Relaxed point defects in Nb2N (P-31m)

Each is one defect in a periodic cell, named by the atoms that it adds and removes. Nearby atoms may have rearranged, and its site needn't be the most stable one. Unless it was free, the lattice is the bulk crystal's, which may come from another functional.

Cu in place of one Nb atom (CuN24Nb47), relaxed in r2SCAN:
72
Lattice="0 0 -9.9546 -5.3028 -9.1847 0 -5.3028 9.1847 0" pbc="T T T"
N -2.653 -4.591 -9.949
N -5.331 0 -9.927
N -2.653 4.591 -9.949
Cu -8.703 0 -8.959
Nb -6.165 -7.677 -8.724
Nb -6.168 -4.607 -8.725
Nb -3.527 -3.063 -8.716
Nb -8.823 -3.019 -8.721
Nb -6.229 -1.537 -8.685
Nb -3.554 0 -8.722
Nb -6.229 1.537 -8.685
Nb -8.823 3.019 -8.721
Nb -3.527 3.063 -8.716
Nb -6.168 4.607 -8.725
Nb -6.165 7.677 -8.724
N -5.295 -6.143 -7.47
N -5.291 -3.075 -7.464
N -2.646 -1.525 -7.474
N -2.646 1.525 -7.474
N -5.291 3.075 -7.464
N -5.295 6.143 -7.47
N -7.936 -1.583 -7.416
N -7.936 1.583 -7.416
Nb -7.054 0 -6.27
Nb -7.057 -6.139 -6.213
Nb -4.415 -4.61 -6.215
Nb -7.033 -3.093 -6.183
Nb -9.667 -1.526 -6.21
Nb -4.413 -1.536 -6.213
Nb -1.753 0 -6.222
Nb -9.667 1.526 -6.21
Nb -4.413 1.536 -6.213
Nb -7.033 3.093 -6.183
Nb -4.415 4.61 -6.215
Nb -7.057 6.139 -6.213
N -2.651 -4.58 -4.967
N -10.598 0 -4.974
N -5.319 0 -4.988
N -2.651 4.58 -4.967
Nb -6.208 -1.542 -3.763
Nb -6.208 1.542 -3.763
Nb -3.544 -6.12 -3.73
Nb -6.199 -4.608 -3.723
Nb -3.553 -3.055 -3.744
Nb -0.89 -1.53 -3.742
Nb -8.84 0 -3.728
Nb -3.553 0 -3.745
Nb -0.89 1.53 -3.742
Nb -3.553 3.055 -3.744
Nb -6.199 4.608 -3.723
Nb -3.544 6.12 -3.73
N -5.306 -6.149 -2.471
N -5.313 -3.061 -2.496
N -7.963 -1.537 -2.48
N -2.676 -1.533 -2.496
N -7.963 1.537 -2.48
N -2.676 1.533 -2.496
N -5.313 3.061 -2.496
N -5.306 6.149 -2.471
Nb -7.058 0 -1.266
Nb -4.422 -4.593 -1.232
Nb -7.077 -3.07 -1.237
Nb -1.774 -3.05 -1.238
Nb -9.722 -1.517 -1.187
Nb -4.444 -1.543 -1.224
Nb -1.832 0 -1.245
Nb -9.722 1.517 -1.187
Nb -4.444 1.543 -1.224
Nb -7.077 3.07 -1.237
Nb -1.774 3.05 -1.238
Nb -4.422 4.593 -1.232
N -0.087 0 -0.054

Cu in place of one N atom (CuN23Nb48), relaxed in r2SCAN:
72
Lattice="0 0 -9.9546 -5.3028 -9.1847 0 -5.3028 9.1847 0" pbc="T T T"
Nb -6.151 -4.387 -8.852
Nb -1.079 1.459 -8.852
Nb -8.678 2.928 -8.852
Nb -3.518 -3.077 -8.722
Nb -0.895 -1.551 -8.729
Nb -6.193 -1.485 -8.699
Nb -8.86 -0.007 -8.722
Nb -3.572 -0.029 -8.699
Nb -6.144 1.514 -8.699
Nb -3.53 3.084 -8.722
Nb -6.163 4.592 -8.729
Nb -3.547 6.143 -8.729
Cu -5.303 -6.123 -7.466
N -5.303 -3.01 -7.466
N -7.966 -1.537 -7.466
N -2.64 -1.537 -7.466
N -7.91 1.505 -7.466
N -2.696 1.505 -7.466
N -5.303 3.075 -7.466
N -5.303 6.123 -7.466
Nb -7.087 -3.077 -6.21
Nb -1.756 -3.041 -6.203
Nb -4.412 -1.485 -6.233
Nb -7.034 -0.029 -6.233
Nb -1.746 -0.007 -6.21
Nb -4.462 1.514 -6.233
Nb -7.075 3.084 -6.21
Nb -4.442 4.592 -6.203
Nb -4.407 7.634 -6.203
Nb -4.455 -4.387 -6.08
Nb -9.526 1.459 -6.08
Nb -1.928 2.928 -6.08
N -5.303 0 -4.96
N -7.941 4.604 -4.953
N -2.668 4.598 -4.953
N -5.299 9.167 -4.953
Nb -6.19 -1.549 -3.762
Nb -3.518 0.006 -3.762
Nb -6.201 1.543 -3.762
Nb -6.183 -7.655 -3.733
Nb -3.536 -6.12 -3.733
Nb -6.189 -4.595 -3.733
Nb -3.528 -3.055 -3.714
Nb -8.835 -0.009 -3.714
Nb -3.545 3.064 -3.714
Nb -6.184 4.598 -3.735
Nb -3.542 6.123 -3.735
Nb -6.183 7.648 -3.735
N -5.303 -6.123 -2.489
N -5.303 -3.057 -2.489
N -7.945 -1.526 -2.489
N -2.66 -1.526 -2.489
N -7.95 1.528 -2.489
N -2.656 1.528 -2.489
N -5.303 3.051 -2.489
N -5.303 6.123 -2.489
Nb -7.077 -3.055 -1.264
Nb -1.77 -0.009 -1.264
Nb -7.061 3.064 -1.264
Nb -4.422 -7.655 -1.245
Nb -7.07 -6.12 -1.245
Nb -4.416 -4.595 -1.245
Nb -4.416 -1.549 -1.215
Nb -7.088 0.006 -1.215
Nb -4.405 1.543 -1.215
Nb -4.422 4.598 -1.242
Nb -7.064 6.123 -1.242
Nb -4.423 7.648 -1.242
N -5.303 0 -0.017
N -7.937 4.598 -0.025
N -2.665 4.604 -0.025
N -5.306 9.167 -0.025
